Relaxed structures from a DFT study of these cases:
- the open step along [1-100] on the (0001) surface of Co (P63/mmc); unreconstructed, one layer high, from the vicinal (11-28) surface with terraces 4.9 Å wide
- the (11-28) surface of Co (P63/mmc); unreconstructed, vicinal to (0001)

They can include metastable forms, forms that only their symmetry keeps from distorting, and reference structures, such as a clean host or a free molecule. Many lattices were held, and may come from another functional.

A slab (72 Co atoms, net moment 117.3 μB), relaxed in PBEsol:
72
Lattice="4.2503 0 0 0 10.5846 0 0 0 28.1" pbc="T T F"
Co 1.792 3.961 6.146
Co 0.333 9.253 6.146
Co 3.911 5.044 6.552
Co 2.464 10.336 6.552
Co 0.348 0.903 6.974
Co 1.777 6.196 6.974
Co 2.479 2.023 7.354
Co 3.896 7.315 7.354
Co 0.329 3.16 7.792
Co 1.796 8.452 7.792
Co 2.48 4.315 8.32
Co 3.895 9.608 8.32
Co 1.76 0.165 8.764
Co 0.365 5.457 8.764
Co 3.889 1.297 9.226
Co 2.487 6.589 9.226
Co 1.767 2.43 9.657
Co 0.358 7.722 9.657
Co 3.907 3.561 10.14
Co 2.469 8.853 10.14
Co 1.773 4.696 10.623
Co 0.352 9.988 10.623
Co 2.48 0.543 11.066
Co 3.895 5.835 11.066
Co 0.358 1.681 11.521
Co 1.768 6.973 11.521
Co 2.482 2.818 11.972
Co 3.894 8.111 11.972
Co 0.354 3.958 12.442
Co 1.772 9.25 12.442
Co 2.482 5.097 12.905
Co 3.894 10.389 12.905
Co 1.771 0.943 13.356
Co 0.354 6.235 13.356
Co 3.897 2.078 13.822
Co 2.479 7.37 13.822
Co 1.772 3.214 14.278
Co 0.354 8.507 14.278
Co 3.897 4.349 14.744
Co 2.479 9.642 14.744
Co 0.356 0.196 15.195
Co 1.769 5.488 15.195
Co 2.479 1.335 15.658
Co 3.897 6.627 15.658
Co 0.356 2.474 16.128
Co 1.769 7.766 16.128
Co 2.483 3.612 16.579
Co 3.893 8.904 16.579
Co 0.355 4.749 17.034
Co 1.77 10.042 17.034
Co 3.898 0.596 17.477
Co 2.477 5.889 17.477
Co 1.781 1.731 17.96
Co 0.344 7.024 17.96
Co 3.892 2.862 18.443
Co 2.483 8.155 18.443
Co 1.763 3.996 18.874
Co 0.362 9.288 18.874
Co 3.885 5.127 19.336
Co 2.49 10.419 19.336
Co 0.355 0.977 19.78
Co 1.77 6.269 19.78
Co 2.454 2.132 20.308
Co 3.921 7.425 20.308
Co 0.354 3.27 20.746
Co 1.771 8.562 20.746
Co 2.473 4.389 21.126
Co 3.902 9.681 21.126
Co 1.786 0.248 21.548
Co 0.339 5.54 21.548
Co 3.918 1.332 21.954
Co 2.458 6.624 21.954

A slab (52 Co atoms, net moment 85.4 μB), relaxed in PBEsol:
52
Lattice="4.2503 0 0 0 10.5846 0 0 0 23.5" pbc="T T F"
Co 2.461 4.344 6.147
Co 3.914 9.636 6.147
Co 1.787 0.139 6.552
Co 0.338 5.431 6.552
Co 3.905 1.292 6.976
Co 2.471 6.584 6.976
Co 1.774 2.412 7.356
Co 0.351 7.704 7.356
Co 3.924 3.548 7.794
Co 2.452 8.841 7.794
Co 1.77 4.706 8.316
Co 0.355 9.999 8.316
Co 2.49 0.555 8.763
Co 3.886 5.847 8.763
Co 0.363 1.689 9.228
Co 1.762 6.981 9.228
Co 2.484 2.821 9.662
Co 3.892 8.113 9.662
Co 0.345 3.951 10.143
Co 1.78 9.243 10.143
Co 2.477 5.088 10.615
Co 3.898 10.38 10.615
Co 1.772 0.936 11.066
Co 0.353 6.228 11.066
Co 3.893 2.078 11.522
Co 2.482 7.37 11.522
Co 1.768 3.215 11.978
Co 0.357 8.507 11.978
Co 3.897 4.357 12.434
Co 2.479 9.649 12.434
Co 0.352 0.205 12.885
Co 1.773 5.497 12.885
Co 2.47 1.341 13.357
Co 3.905 6.634 13.357
Co 0.359 2.472 13.838
Co 1.766 7.764 13.838
Co 2.488 3.603 14.272
Co 3.888 8.896 14.272
Co 0.364 4.738 14.737
Co 1.761 10.03 14.737
Co 3.895 0.586 15.184
Co 2.48 5.878 15.184
Co 1.798 1.744 15.706
Co 0.327 7.036 15.706
Co 3.9 2.881 16.144
Co 2.476 8.173 16.144
Co 1.78 4.001 16.524
Co 0.346 9.293 16.524
Co 3.913 5.154 16.948
Co 2.463 10.446 16.948
Co 0.336 0.948 17.353
Co 1.789 6.24 17.353
